Relaxed structures from a DFT study of an adlayer of CH2CHCH2 on Ni-terminated δ-Ni2Si(100) (axes b < a < c)

They can include metastable forms and reference structures, such as a clean host or a free molecule. Learned potentials proposed many of the starting structures, and made any amorphous part.

A slab (C18H30Ni48Si24), relaxed in rev-vdW-DF2 with the first 32 atoms held:
120
Lattice="10.2355 0 0 -0.551 10.2207 0 0 0 25" pbc="T T F"
Ni 0.311 1.679 6
Ni 7.85 4.234 6
Ni 5.154 6.789 6
Ni 2.457 9.344 6
Ni 4.737 0.949 6.646
Ni 2.041 3.504 6.646
Ni 9.58 6.059 6.646
Ni 6.883 8.614 6.646
Si 9.008 0.055 6.872
Si 6.311 2.61 6.872
Si 3.615 5.165 6.872
Si 0.918 7.72 6.872
Si 2.542 1.332 7.232
Si -0.155 3.887 7.232
Si 7.384 6.443 7.232
Si 4.687 8.998 7.232
Ni 8.507 2.226 7.459
Ni 5.81 4.782 7.459
Ni 3.114 7.337 7.459
Ni 0.417 9.892 7.459
Ni 6.777 0.401 8.104
Ni 4.081 2.956 8.104
Ni 1.384 5.511 8.104
Ni 8.923 8.067 8.104
Ni 0.762 2.154 8.508
Ni 8.3 4.709 8.508
Ni 5.604 7.264 8.508
Ni 2.907 9.819 8.508
Ni 9.268 0.329 9.154
Ni 6.571 2.884 9.154
Ni 3.874 5.439 9.154
Ni 1.178 7.994 9.154
Si 4.997 1.205 9.323
Si 2.271 3.776 9.337
Si 9.824 6.31 9.304
Si 7.127 8.884 9.307
Si 0.694 10.142 9.722
Si 8.753 2.499 9.752
Si 6.053 5.062 9.757
Si 3.377 7.59 9.764
Ni 2.797 1.596 9.89
Ni 7.639 6.734 9.942
Ni 0.056 4.13 10.018
Ni 4.933 9.25 9.971
Ni 7.204 0.843 10.537
Ni 1.8 5.958 10.546
Ni 4.5 3.398 10.555
Ni 9.384 8.573 10.595
Ni 0.424 1.635 10.994
Ni 7.875 4.396 11.039
Ni 2.519 9.368 11.043
Ni 5.21 6.836 11.116
Ni 4.753 0.944 11.591
Ni 1.954 3.521 11.59
Ni 9.569 6.136 11.555
Ni 6.888 8.644 11.565
Si 9.026 0.058 11.926
Si 6.308 2.609 11.888
Si 3.579 5.133 11.905
Si 0.914 7.739 11.897
Ni 8.555 2.293 12.097
Si 2.569 1.38 12.199
Si 7.379 6.503 12.344
Ni 5.777 4.746 12.369
Ni 3.071 7.295 12.359
Si 4.684 8.997 12.376
Si -0.177 4.023 12.475
Ni 0.507 9.908 12.533
Ni 6.938 0.54 12.936
Ni 4.028 3.001 12.975
Ni 1.379 5.592 12.982
Ni 8.964 8.245 13.057
H 8.815 2.073 13.817
C 9.51 2.948 14.084
H 8.313 5.411 14.146
C 8.11 6.49 14.245
C 1.826 0.403 14.295
H 0.23 2.439 14.259
C 5.847 4.059 14.333
H 6.563 3.242 14.405
H 9.163 6.846 14.39
C 2.842 6.958 14.4
C 4.896 9.113 14.363
H 2.896 0.311 14.481
H 1.406 1.348 14.639
H 3.784 6.438 14.602
C 0.53 9.438 14.559
H 6.242 5.015 14.681
H 2.88 8.01 14.689
H 4.84 8.09 14.747
H 7.033 9.01 14.731
C 6.202 9.709 14.672
H 9.393 0.093 14.795
C 4.527 3.783 14.822
H 1.12 8.559 14.783
C 9.359 9.354 14.76
H 4.05 9.697 14.755
H 2.177 4.181 14.878
C 1.399 4.932 14.917
C 1.644 6.301 14.86
C 6.972 0.811 15.013
H 4.482 1.609 15.031
C 3.913 2.53 14.955
H 3.947 4.656 15.127
H 0.82 6.928 15.212
H 6.152 1.463 15.302
H 7.934 1.112 15.423
H 2.936 2.497 15.439
C 8.952 3.395 15.399
H 8.058 4.017 15.41
H 0.478 4.632 15.397
H 6.222 6.895 15.359
C 7.303 6.761 15.473
H 9.002 8.647 15.519
C 9.437 3.011 16.589
H 0.087 2.374 16.677
C 7.816 6.844 16.708
H 8.886 6.709 16.896
H 8.969 3.34 17.518
H 7.183 7.04 17.574

A slab (C21H35Ni48Si24), relaxed in rev-vdW-DF2 with the first 32 atoms held:
128
Lattice="10.2355 0 0 -0.551 10.2207 0 0 0 25" pbc="T T F"
Ni 0.311 1.679 6
Ni 7.85 4.234 6
Ni 5.154 6.789 6
Ni 2.457 9.344 6
Ni 4.737 0.949 6.646
Ni 2.041 3.504 6.646
Ni 9.58 6.059 6.646
Ni 6.883 8.614 6.646
Si 9.008 0.055 6.872
Si 6.311 2.61 6.872
Si 3.615 5.165 6.872
Si 0.918 7.72 6.872
Si 2.542 1.332 7.232
Si -0.155 3.887 7.232
Si 7.384 6.443 7.232
Si 4.687 8.998 7.232
Ni 8.507 2.226 7.459
Ni 5.81 4.782 7.459
Ni 3.114 7.337 7.459
Ni 0.417 9.892 7.459
Ni 6.777 0.401 8.104
Ni 4.081 2.956 8.104
Ni 1.384 5.511 8.104
Ni 8.923 8.067 8.104
Ni 0.762 2.154 8.508
Ni 8.3 4.709 8.508
Ni 5.604 7.264 8.508
Ni 2.907 9.819 8.508
Ni 9.268 0.329 9.154
Ni 6.571 2.884 9.154
Ni 3.874 5.439 9.154
Ni 1.178 7.994 9.154
Si 4.983 1.223 9.343
Si 2.301 3.758 9.341
Si 7.134 8.868 9.318
Si 9.81 6.332 9.366
Si 8.761 2.472 9.74
Si 6.051 5.056 9.777
Si 3.351 7.591 9.757
Si 0.683 10.149 9.767
Ni 0.089 4.145 9.89
Ni 4.947 9.282 9.927
Ni 2.783 1.583 10.003
Ni 7.591 6.687 10.046
Ni 4.516 3.417 10.539
Ni 9.342 8.512 10.519
Ni 7.243 0.901 10.619
Ni 1.789 5.934 10.57
Ni 0.358 1.741 10.991
Ni 7.928 4.194 11.005
Ni 2.582 9.379 11.004
Ni 5.146 6.93 11.059
Ni 4.725 0.969 11.604
Ni 2.036 3.478 11.598
Ni 9.486 6.045 11.633
Ni 6.849 8.699 11.566
Si 0.832 7.665 11.93
Si 9.031 0.024 11.965
Si 6.284 2.604 12.005
Si 3.591 5.149 11.976
Si -0.141 3.912 12.206
Ni 5.84 4.823 12.177
Ni 0.475 9.892 12.165
Si 4.649 9.05 12.343
Ni 8.572 2.218 12.449
Ni 3.021 7.323 12.351
Si 2.589 1.405 12.469
Si 7.349 6.612 12.46
Ni 4.148 3.077 12.961
Ni 1.361 5.493 13.017
Ni 8.956 8.193 12.954
Ni 6.788 0.558 13.074
H 1.131 9.59 13.828
H 6.006 4.769 13.932
C 2.222 0.324 14.132
C 6.63 5.728 14.091
C 9.459 2.604 14.222
H 0.291 2.389 14.271
H 5.561 7.985 14.266
C 5.308 9.052 14.254
H 6.367 9.465 14.326
H 2.697 10.178 14.287
H 8.687 5.134 14.432
C 2.333 7.115 14.361
C 8.585 1.492 14.464
H 3.302 7.619 14.454
H 9.03 0.506 14.618
H 5.897 6.359 14.615
H 9.168 3.522 14.722
H 1.491 7.747 14.651
C 7.2 1.62 14.769
H 6.818 2.64 14.799
H 3.244 5.216 14.842
C 2.298 5.752 14.786
H 4.46 1.883 14.901
C 4.04 2.899 14.951
C 1.096 5.074 15.027
C 7.762 5.341 14.974
H 9.405 7.144 14.993
C 9.149 8.212 14.954
H 2.966 2.843 15.161
H -0.198 8.811 15.196
H 0.213 5.641 15.327
H 0.48 0.731 15.377
C 1.567 0.721 15.406
H 1.138 4.04 15.368
H 6.79 0.961 15.54
C 4.577 9.413 15.493
H 4.844 0.239 15.618
H 7.183 7.846 15.825
C 8.057 8.5 15.882
C 4.74 3.679 15.97
H 5.833 3.659 15.961
C 7.754 5.296 16.31
H 4.557 7.501 16.444
C 4.286 8.56 16.486
C 2.127 0.958 16.602
H 3.203 0.971 16.772
C 8.038 9.451 16.839
H 8.654 5.038 16.873
H 6.866 5.547 16.895
C 4.17 4.366 16.983
H 8.885 10.119 17.009
H 3.087 4.42 17.112
H 3.745 8.891 17.375
H 1.495 1.168 17.467
H 7.178 9.564 17.501
H 4.779 4.87 17.737

A slab (C21H35Ni48Si24), relaxed in rev-vdW-DF2 with the first 32 atoms held:
128
Lattice="10.2355 0 0 -0.551 10.2207 0 0 0 25" pbc="T T F"
Ni 0.311 1.679 6
Ni 7.85 4.234 6
Ni 5.154 6.789 6
Ni 2.457 9.344 6
Ni 4.737 0.949 6.646
Ni 2.041 3.504 6.646
Ni 9.58 6.059 6.646
Ni 6.883 8.614 6.646
Si 9.008 0.055 6.872
Si 6.311 2.61 6.872
Si 3.615 5.165 6.872
Si 0.918 7.72 6.872
Si 2.542 1.332 7.232
Si -0.155 3.887 7.232
Si 7.384 6.443 7.232
Si 4.687 8.998 7.232
Ni 8.507 2.226 7.459
Ni 5.81 4.782 7.459
Ni 3.114 7.337 7.459
Ni 0.417 9.892 7.459
Ni 6.777 0.401 8.104
Ni 4.081 2.956 8.104
Ni 1.384 5.511 8.104
Ni 8.923 8.067 8.104
Ni 0.762 2.154 8.508
Ni 8.3 4.709 8.508
Ni 5.604 7.264 8.508
Ni 2.907 9.819 8.508
Ni 9.268 0.329 9.154
Ni 6.571 2.884 9.154
Ni 3.874 5.439 9.154
Ni 1.178 7.994 9.154
Si 4.982 1.222 9.345
Si 7.132 8.868 9.316
Si 2.306 3.754 9.355
Si 9.809 6.334 9.362
Si 8.759 2.478 9.736
Si 3.352 7.595 9.744
Si 6.048 5.056 9.78
Si 0.687 10.15 9.759
Ni 0.096 4.151 9.885
Ni 4.945 9.281 9.935
Ni 2.787 1.573 10.025
Ni 7.589 6.686 10.047
Ni 4.522 3.413 10.548
Ni 9.34 8.507 10.511
Ni 7.236 0.905 10.614
Ni 1.8 5.944 10.573
Ni 0.349 1.76 10.972
Ni 7.934 4.201 11.006
Ni 2.587 9.367 11.027
Ni 5.127 6.932 11.068
Ni 4.753 0.963 11.611
Ni 2.05 3.454 11.613
Ni 9.499 6.055 11.628
Ni 6.843 8.694 11.564
Si 9.016 0.028 11.94
Si 0.845 7.682 11.944
Si 6.296 2.61 12.019
Si 3.591 5.143 11.984
Ni 0.458 9.915 12.123
Si -0.142 3.908 12.193
Ni 5.846 4.832 12.178
Ni 8.572 2.215 12.448
Ni 3.014 7.314 12.405
Si 4.647 9.044 12.367
Si 2.651 1.388 12.502
Si 7.361 6.617 12.454
Ni 8.963 8.207 12.945
Ni 4.178 3.078 12.982
Ni 1.355 5.475 12.988
Ni 6.817 0.554 13.083
H 6.038 4.775 13.936
H 0.75 9.871 13.879
C 2.169 0.365 14.121
C 6.657 5.738 14.09
H 0.345 2.446 14.181
C 9.51 2.633 14.189
H 2.462 9.884 14.21
H 5.589 8.011 14.298
C 5.326 9.076 14.253
H 6.398 9.474 14.304
H 8.726 5.167 14.416
C 2.483 7.178 14.407
C 8.686 1.49 14.46
H 9.18 0.527 14.605
H 5.924 6.366 14.617
H 3.46 7.6 14.65
H 9.211 3.543 14.7
H 1.651 7.835 14.675
C 7.302 1.584 14.788
H 6.899 2.596 14.833
H 3.246 5.207 14.818
C 2.332 5.796 14.757
C 9.17 8.252 14.942
H 4.404 1.89 14.982
C 4.055 2.933 14.98
C 1.1 5.176 14.999
C 7.8 5.358 14.963
H 9.445 7.19 14.98
H 2.98 2.959 15.187
H -0.185 8.868 15.174
H 0.246 5.782 15.309
H 1.1 4.147 15.359
H 4.726 0.247 15.55
C 1.815 0.899 15.48
C 4.627 9.474 15.503
H 6.914 0.909 15.557
H 1.319 1.866 15.56
H 7.234 7.849 15.857
C 8.09 8.528 15.884
H 5.884 3.625 15.975
C 4.793 3.706 15.979
C 7.804 5.306 16.3
C 2.022 0.227 16.62
H 4.99 7.695 16.622
C 4.56 8.7 16.595
H 1.929 9.457 16.632
C 8.076 9.497 16.824
H 8.714 5.059 16.852
H 6.919 5.538 16.894
H 8.911 10.191 16.941
C 4.256 4.455 16.966
H 3.176 4.569 17.086
H 4.06 9.043 17.503
H 7.233 9.605 17.508
H 1.737 0.656 17.582
H 4.884 4.947 17.71

A slab (C21H35Ni48Si24), relaxed in rev-vdW-DF2 with the first 32 atoms held:
128
Lattice="10.2355 0 0 -0.551 10.2207 0 0 0 25" pbc="T T F"
Ni 0.311 1.679 6
Ni 7.85 4.234 6
Ni 5.154 6.789 6
Ni 2.457 9.344 6
Ni 4.737 0.949 6.646
Ni 2.041 3.504 6.646
Ni 9.58 6.059 6.646
Ni 6.883 8.614 6.646
Si 9.008 0.055 6.872
Si 6.311 2.61 6.872
Si 3.615 5.165 6.872
Si 0.918 7.72 6.872
Si 2.542 1.332 7.232
Si -0.155 3.887 7.232
Si 7.384 6.443 7.232
Si 4.687 8.998 7.232
Ni 8.507 2.226 7.459
Ni 5.81 4.782 7.459
Ni 3.114 7.337 7.459
Ni 0.417 9.892 7.459
Ni 6.777 0.401 8.104
Ni 4.081 2.956 8.104
Ni 1.384 5.511 8.104
Ni 8.923 8.067 8.104
Ni 0.762 2.154 8.508
Ni 8.3 4.709 8.508
Ni 5.604 7.264 8.508
Ni 2.907 9.819 8.508
Ni 9.268 0.329 9.154
Ni 6.571 2.884 9.154
Ni 3.874 5.439 9.154
Ni 1.178 7.994 9.154
Si 4.983 1.217 9.346
Si 2.3 3.754 9.334
Si 7.14 8.872 9.328
Si 9.811 6.337 9.38
Si 8.753 2.478 9.739
Si 3.359 7.595 9.741
Si 6.051 5.064 9.767
Si 0.674 10.146 9.777
Ni 0.091 4.145 9.889
Ni 4.957 9.279 9.938
Ni 2.774 1.57 10.011
Ni 7.599 6.696 10.042
Ni 4.508 3.406 10.516
Ni 9.34 8.526 10.543
Ni 7.263 0.886 10.632
Ni 1.793 5.945 10.562
Ni 0.304 1.736 11.021
Ni 7.927 4.237 10.977
Ni 2.589 9.362 11.008
Ni 5.149 6.934 11.055
Ni 4.75 0.933 11.61
Ni 2.033 3.461 11.589
Ni 6.875 8.676 11.576
Ni 9.489 6.038 11.654
Si 6.273 2.6 11.945
Si 3.589 5.14 11.932
Si 0.842 7.652 11.946
Si 9.024 0.033 12.092
Ni 5.833 4.818 12.149
Si -0.131 3.9 12.202
Ni 0.481 9.883 12.173
Si 2.591 1.392 12.441
Ni 3.033 7.313 12.369
Si 4.669 9.03 12.375
Ni 8.501 2.266 12.468
Si 7.354 6.595 12.48
Ni 4.161 3.047 12.917
Ni 1.389 5.482 12.987
Ni 8.982 8.182 12.987
Ni 6.873 0.49 13.1
H 1.17 9.526 13.795
H 5.989 4.782 13.914
C 2.152 0.316 14.089
C 6.531 5.785 14.108
C 9.349 2.922 14.2
H 3.186 0.031 14.338
H 5.582 8.027 14.342
C 5.305 9.087 14.291
H 9.583 3.959 14.43
C 2.655 7.119 14.386
H 6.371 9.489 14.359
H -0.087 2.244 14.49
C 7.992 2.562 14.452
H 7.268 3.373 14.502
H 5.697 6.389 14.489
H 3.671 7.458 14.577
C 2.436 5.744 14.733
H 1.899 7.833 14.725
H 4.356 1.747 14.814
H 3.319 5.105 14.763
H 8.509 5.2 14.84
C 7.538 1.284 14.858
C 4.022 2.79 14.883
H 9.295 7.024 14.934
C 1.19 5.179 15.017
C 9.263 8.12 14.969
H 2.944 2.815 15.081
H 0.286 0.557 15.171
H 8.29 0.587 15.239
C 7.525 5.515 15.183
H 0.028 8.504 15.214
C 1.362 0.718 15.279
H 0.368 5.821 15.349
H 6.608 1.281 15.436
H 1.167 4.145 15.365
C 4.595 9.494 15.533
H 4.821 0.312 15.612
H 7.249 8.192 15.803
H 5.859 3.385 15.936
C 4.768 3.48 15.935
C 8.269 8.555 15.947
C 1.811 1.115 16.48
C 7.33 5.672 16.496
H 4.682 7.657 16.621
C 4.378 8.707 16.597
H 2.868 1.26 16.704
H 6.374 6.008 16.9
C 4.218 4.156 16.966
C 8.493 9.305 17.045
H 3.136 4.273 17.064
H 8.139 5.5 17.209
H 1.108 1.311 17.291
H 9.49 9.668 17.298
H 3.866 9.09 17.481
H 7.679 9.548 17.731
H 4.834 4.582 17.759

A slab (C21H35Ni48Si24), relaxed in rev-vdW-DF2 with the first 32 atoms held:
128
Lattice="10.2355 0 0 -0.551 10.2207 0 0 0 25" pbc="T T F"
Ni 0.311 1.679 6
Ni 7.85 4.234 6
Ni 5.154 6.789 6
Ni 2.457 9.344 6
Ni 4.737 0.949 6.646
Ni 2.041 3.504 6.646
Ni 9.58 6.059 6.646
Ni 6.883 8.614 6.646
Si 9.008 0.055 6.872
Si 6.311 2.61 6.872
Si 3.615 5.165 6.872
Si 0.918 7.72 6.872
Si 2.542 1.332 7.232
Si -0.155 3.887 7.232
Si 7.384 6.443 7.232
Si 4.687 8.998 7.232
Ni 8.507 2.226 7.459
Ni 5.81 4.782 7.459
Ni 3.114 7.337 7.459
Ni 0.417 9.892 7.459
Ni 6.777 0.401 8.104
Ni 4.081 2.956 8.104
Ni 1.384 5.511 8.104
Ni 8.923 8.067 8.104
Ni 0.762 2.154 8.508
Ni 8.3 4.709 8.508
Ni 5.604 7.264 8.508
Ni 2.907 9.819 8.508
Ni 9.268 0.329 9.154
Ni 6.571 2.884 9.154
Ni 3.874 5.439 9.154
Ni 1.178 7.994 9.154
Si 9.814 6.335 9.347
Si 7.131 8.872 9.307
Si 4.977 1.224 9.352
Si 2.308 3.75 9.376
Si 8.759 2.48 9.732
Si 3.356 7.588 9.749
Si 6.054 5.054 9.776
Si 0.687 10.149 9.761
Ni 0.096 4.153 9.883
Ni 4.943 9.281 9.932
Ni 7.597 6.695 10.016
Ni 2.779 1.566 10.059
Ni 4.521 3.407 10.544
Ni 9.346 8.51 10.517
Ni 7.235 0.91 10.615
Ni 1.792 5.944 10.575
Ni 0.341 1.769 10.975
Ni 7.941 4.205 11
Ni 5.166 6.921 11.049
Ni 2.59 9.339 11.043
Ni 4.753 0.955 11.619
Ni 2.033 3.469 11.644
Ni 9.486 6.079 11.603
Ni 6.844 8.705 11.555
Si 9.017 0.042 11.932
Si 6.293 2.602 12.025
Si 3.599 5.13 11.976
Si 0.852 7.689 11.974
Ni 0.46 9.926 12.121
Si -0.156 3.933 12.19
Ni 5.852 4.82 12.171
Si 7.361 6.625 12.423
Ni 3.052 7.277 12.384
Si 4.649 9.033 12.36
Si 2.658 1.387 12.534
Ni 8.568 2.225 12.457
Ni 8.947 8.228 12.947
Ni 4.171 3.074 12.977
Ni 1.315 5.531 12.994
Ni 6.825 0.545 13.084
H 6.11 4.788 13.922
H 0.684 9.89 13.884
C 2.131 0.346 14.131
C 6.705 5.765 14.072
H 0.306 2.555 14.242
C 9.462 2.676 14.213
C 5.295 9.071 14.246
H 2.391 9.828 14.234
H 5.549 8.005 14.311
H 6.367 9.466 14.312
H 8.794 5.279 14.445
C 3.006 6.721 14.384
C 8.684 1.504 14.474
H 9.206 0.555 14.615
H 3.803 5.996 14.584
H 5.96 6.385 14.589
H 9.087 3.575 14.688
H 3.264 7.747 14.657
C 7.297 1.56 14.8
C 1.696 6.335 14.836
H 6.877 2.565 14.867
C 9.101 8.285 14.949
H 4.707 1.935 14.958
C 4.154 2.883 14.972
H 1.98 4.199 15.021
C 1.259 5.013 14.976
C 7.845 5.425 14.968
H 9.352 7.217 14.99
H 1.007 7.143 15.093
H -0.244 8.886 15.184
H 3.117 2.69 15.259
H 4.653 0.256 15.491
C 1.778 0.898 15.482
H 1.304 1.879 15.548
H 0.298 4.83 15.455
C 4.57 9.49 15.475
H 6.929 0.869 15.564
C 4.792 3.825 15.886
H 5.885 3.863 15.863
H 7.168 7.895 15.875
C 8.029 8.566 15.901
C 7.817 5.367 16.304
C 1.958 0.228 16.628
H 4.946 7.747 16.644
C 4.502 8.745 16.587
H 1.839 9.447 16.648
C 4.189 4.599 16.812
H 3.105 4.618 16.943
H 8.721 5.162 16.882
H 6.91 5.563 16.879
C 8.032 9.52 16.855
H 8.872 10.208 16.974
H 4.771 5.225 17.491
H 3.988 9.105 17.48
H 1.677 0.669 17.586
H 7.197 9.624 17.55

A slab (C24H40Ni48Si24), relaxed in rev-vdW-DF2 with the first 32 atoms held:
136
Lattice="10.2355 0 0 -0.551 10.2207 0 0 0 25" pbc="T T F"
Ni 0.311 1.679 6
Ni 7.85 4.234 6
Ni 5.154 6.789 6
Ni 2.457 9.344 6
Ni 4.737 0.949 6.646
Ni 2.041 3.504 6.646
Ni 9.58 6.059 6.646
Ni 6.883 8.614 6.646
Si 9.008 0.055 6.872
Si 6.311 2.61 6.872
Si 3.615 5.165 6.872
Si 0.918 7.72 6.872
Si 2.542 1.332 7.232
Si -0.155 3.887 7.232
Si 7.384 6.443 7.232
Si 4.687 8.998 7.232
Ni 8.507 2.226 7.459
Ni 5.81 4.782 7.459
Ni 3.114 7.337 7.459
Ni 0.417 9.892 7.459
Ni 6.777 0.401 8.104
Ni 4.081 2.956 8.104
Ni 1.384 5.511 8.104
Ni 8.923 8.067 8.104
Ni 0.762 2.154 8.508
Ni 8.3 4.709 8.508
Ni 5.604 7.264 8.508
Ni 2.907 9.819 8.508
Ni 9.268 0.329 9.154
Ni 6.571 2.884 9.154
Ni 3.874 5.439 9.154
Ni 1.178 7.994 9.154
Si 4.983 1.212 9.316
Si 2.298 3.752 9.323
Si 9.818 6.339 9.31
Si 7.142 8.879 9.324
Si 3.37 7.587 9.747
Si 8.745 2.488 9.768
Ni 0.1 4.166 9.848
Si 6.062 5.049 9.759
Si 0.66 10.149 9.775
Ni 4.944 9.262 9.896
Ni 2.773 1.558 9.979
Ni 7.63 6.716 9.951
Ni 4.483 3.369 10.513
Ni 7.252 0.828 10.611
Ni 1.79 5.995 10.599
Ni 9.341 8.544 10.587
Ni 0.343 1.775 11.002
Ni 7.918 4.294 11.049
Ni 2.543 9.329 11.011
Ni 5.189 6.867 11.058
Ni 4.768 0.916 11.575
Ni 2.034 3.526 11.589
Ni 9.534 6.149 11.569
Ni 6.916 8.601 11.595
Si 3.58 5.178 11.845
Si 6.339 2.565 11.896
Si 8.988 0.012 12.049
Si 0.92 7.716 11.961
Si -0.177 3.947 12.105
Ni 5.771 4.738 12.171
Si 4.706 8.996 12.191
Ni 0.438 9.927 12.2
Si 7.318 6.413 12.337
Si 2.617 1.428 12.358
Ni 8.53 2.232 12.39
Ni 3.104 7.315 12.509
Ni 4.218 2.97 12.923
Ni 1.208 5.443 13.116
Ni 6.919 0.518 13.224
Ni 9.127 8.214 13.151
H 9.171 2.145 13.931
H 0.89 9.818 13.893
C 2.12 0.499 14.011
C 5.046 4.488 14.227
H 3.074 0.029 14.29
H 4.729 5.522 14.316
C 7.551 6.541 14.265
C 8.28 1.579 14.441
H 6.118 4.342 14.368
H 1.567 6.837 14.407
C 2.693 6.872 14.428
H 7.994 7.587 14.371
H 8.366 5.851 14.528
H 0.824 3.489 14.585
H 6.503 8.89 14.624
H 3.035 5.859 14.668
H 4.76 9.314 14.726
H 0.47 1.647 14.801
H 5.753 1.987 14.77
C 4.685 2.178 14.816
C 4.214 3.489 14.833
C 0.45 4.502 14.766
H 9.587 4.484 14.761
H 8.81 0.719 14.879
C 5.786 9.674 14.886
H -0.236 7.16 15.038
C 1.466 1.302 15.072
H 7.415 3.479 15.118
C -0.34 8.258 15.064
H 4.094 1.363 15.206
H 3.209 3.717 15.191
H 5.623 7.146 15.184
H 0.663 8.681 15.168
C 6.525 6.551 15.341
C 7.895 2.564 15.476
H 2.722 8.783 15.536
C 3.004 7.728 15.589
C 0.972 4.982 16.054
C 9.065 8.637 16.216
C 1.882 1.576 16.315
H 2.024 4.764 16.262
H 8.054 8.224 16.268
C 5.989 10.119 16.254
C 6.691 5.936 16.52
H 7.577 0.002 16.57
H 2.836 1.245 16.726
H 7.58 5.343 16.736
C 3.528 7.272 16.739
C 8.183 2.487 16.784
H 9.479 5.888 16.927
H 3.787 6.217 16.861
H 4.53 0.023 16.971
H 1.242 2.156 16.983
C 0.293 5.613 17.027
C 5.594 0.137 17.183
H 8.719 1.635 17.207
H 5.935 5.998 17.303
C 9.475 9.347 17.282
H 0.242 9.77 17.344
H 7.907 3.287 17.472
H 3.719 7.932 17.585
H 0.783 5.895 17.96
H 8.813 9.498 18.139
H 5.862 0.436 18.198

A slab (C24H40Ni48Si24), relaxed in rev-vdW-DF2 with the first 32 atoms held:
136
Lattice="10.2355 0 0 -0.551 10.2207 0 0 0 25" pbc="T T F"
Ni 0.311 1.679 6
Ni 7.85 4.234 6
Ni 5.154 6.789 6
Ni 2.457 9.344 6
Ni 4.737 0.949 6.646
Ni 2.041 3.504 6.646
Ni 9.58 6.059 6.646
Ni 6.883 8.614 6.646
Si 9.008 0.055 6.872
Si 6.311 2.61 6.872
Si 3.615 5.165 6.872
Si 0.918 7.72 6.872
Si 2.542 1.332 7.232
Si -0.155 3.887 7.232
Si 7.384 6.443 7.232
Si 4.687 8.998 7.232
Ni 8.507 2.226 7.459
Ni 5.81 4.782 7.459
Ni 3.114 7.337 7.459
Ni 0.417 9.892 7.459
Ni 6.777 0.401 8.104
Ni 4.081 2.956 8.104
Ni 1.384 5.511 8.104
Ni 8.923 8.067 8.104
Ni 0.762 2.154 8.508
Ni 8.3 4.709 8.508
Ni 5.604 7.264 8.508
Ni 2.907 9.819 8.508
Ni 9.268 0.329 9.154
Ni 6.571 2.884 9.154
Ni 3.874 5.439 9.154
Ni 1.178 7.994 9.154
Si 4.984 1.217 9.322
Si 2.301 3.75 9.312
Si 9.816 6.333 9.27
Si 7.141 8.879 9.343
Si 3.371 7.594 9.747
Si 8.744 2.48 9.776
Ni 0.1 4.157 9.843
Si 6.056 5.052 9.761
Si 0.658 10.143 9.778
Ni 4.944 9.269 9.902
Ni 2.775 1.56 9.982
Ni 7.625 6.707 9.955
Ni 4.499 3.383 10.529
Ni 7.231 0.842 10.609
Ni 1.802 5.991 10.569
Ni 9.334 8.521 10.586
Ni 0.34 1.741 11.023
Ni 2.545 9.345 11.002
Ni 7.887 4.271 11.052
Ni 5.174 6.887 11.057
Ni 9.563 6.097 11.498
Ni 4.753 0.951 11.582
Ni 2.031 3.51 11.565
Ni 6.896 8.589 11.617
Si 3.571 5.193 11.845
Si 6.305 2.587 11.973
Si 0.897 7.676 11.963
Si 8.425 10.204 12.027
Si -0.191 3.896 12.095
Ni 5.766 4.789 12.218
Si 4.697 9.033 12.212
Ni 0.423 9.872 12.202
Si 2.622 1.436 12.369
Ni 8.504 2.199 12.397
Si 7.391 6.435 12.351
Ni 3.086 7.334 12.495
Ni 4.158 3.05 12.95
Ni 1.229 5.397 13.029
Ni 6.863 0.488 13.187
Ni 9.055 8.095 13.176
H 1.149 9.68 13.817
H 9.107 2.122 13.947
C 2.197 0.46 14.002
C 5.131 4.76 14.223
H 8.378 5.279 14.231
C 7.937 6.289 14.225
H 3.2 0.105 14.292
H 4.871 5.815 14.32
C 8.189 1.571 14.434
H 8.889 6.9 14.445
C 2.608 6.964 14.436
H 9.785 3.987 14.542
H 6.17 4.539 14.466
H 1.524 7.184 14.476
H 5.248 8.721 14.485
H 2.732 5.886 14.612
C 0.557 4.42 14.668
H 0.593 1.736 14.783
H 1.26 3.584 14.759
C 4.191 3.836 14.8
C 5.873 9.559 14.835
H 9.527 9.875 14.781
H 8.693 0.71 14.887
H 5.526 2.136 14.91
C 4.496 2.486 14.928
C 9.681 8.819 15.023
H 6.882 9.173 15.015
C 1.467 1.16 15.094
H 3.212 4.187 15.134
H 0.524 8.631 15.082
H 7.292 3.435 15.2
H 6.217 7.188 15.319
H 3.771 1.85 15.418
C 7.054 6.495 15.41
C 7.805 2.516 15.494
C 3.223 7.679 15.56
H 3.033 8.755 15.607
H 4.734 0.164 15.909
C 0.547 5.248 15.89
H -0.144 6.094 15.929
C 5.236 10.119 16.023
C 9.1 8.546 16.338
C 1.761 1.125 16.401
H 8.033 8.721 16.483
C 7.251 5.89 16.589
H 4.097 6.04 16.606
C 3.903 7.113 16.574
H 2.597 0.543 16.8
C 8.122 2.359 16.791
H 8.089 5.212 16.759
H 1.978 4.156 17.037
C 1.282 4.997 16.987
H 8.697 1.496 17.132
H 1.153 1.67 17.125
C 6.31 0.054 17.252
H 0.664 8.002 17.343
H 6.578 6.075 17.429
H 4.292 7.718 17.395
C -0.411 8.186 17.415
H 7.841 3.097 17.543
H 6.783 9.991 17.492
H 1.198 5.624 17.876
H 5.706 0.45 18.072
H 9.36 8.068 18.396
